Computed properties of Zr3Ti3Sn2P (P-62m)

Zr3Ti3Sn2P was modelled from Zr3Ti3Ge2P (P-62m; itself a constructed crystal) by replacing Ge by Sn.

r2SCAN: meta-GGA DFT, gave the structure
HSE06: hybrid DFT, relaxed for itself
PBEsol: plane-wave DFT, relaxed for itself
PET-OMat-S: machine-learned potential, relaxed for itself

Computing times, on virtual CPUs of a shared Intel Xeon server
Method | k-points | One run
r2SCAN | 6×6×9 | 1.9 min on 1 CPU
PBEsol | 6×6×9 | 36 s on 1 CPU
r2SCAN+SOC | 6×6×9 | 2.3 min on 2 CPUs
HSE06 | 6×6×9 | 71 s on 8 CPUs
PET-OMat-S | n/a | under 1 s on 1 CPU
One run is the wall time to compute the 9-atom cell from scratch, at fixed geometry with those k-points, plus any analysis of its bands, orbitals and charges, which differs between methods.

The formation energy's elemental references include orthorhombic P. HSE06 tends to make a metal's bands too wide and its moments too large, so a GGA is often nearer to measurement. The density of states is a broadened average over interpolated bands, and can be 20% or more from the value at the Fermi level itself.

data_Zr3Ti3Sn2P
_symmetry_space_group_name_H-M 'P-62m'
_symmetry_Int_Tables_number 189
_cell_length_a 7.246
_cell_length_b 7.246
_cell_length_c 3.828
_cell_angle_alpha 90
_cell_angle_beta 90
_cell_angle_gamma 120
loop_
_atom_site_label
_atom_site_fract_x
_atom_site_fract_y
_atom_site_fract_z
P1 0 0 0
Ti1 0 0.2287 0.5
Sn1 0.3333 0.6667 0.5
Zr1 0 0.6153 0

Formation energy (eV/atom): r2SCAN gives −0.829, HSE06 gives −0.857, PBEsol gives −0.830, PET-OMat-S gives −0.745
Volume per atom (Å³): r2SCAN gives 19.34, HSE06 gives 19.11, PBEsol gives 18.81, PET-OMat-S gives 19.51
Bulk modulus (GPa): PBEsol gives 132, PET-OMat-S gives 118
Density of states at E_F (states/eV per atom): r2SCAN gives 0.36, HSE06 gives 0.24, PBEsol gives 0.40
Shear modulus (GPa): PBEsol gives 74, PET-OMat-S gives 69
Debye temperature from elasticity (K): PBEsol gives 414, PET-OMat-S gives 400
Highest phonon at Γ (cm⁻¹): PBEsol gives 409, PET-OMat-S gives 400

It has no band gap in r2SCAN, and the states at the Fermi level are mainly Ti d and Zr d. It has none in HSE06 either.

At 0 K, r2SCAN finds no imaginary vibration in a supercell of 144 atoms.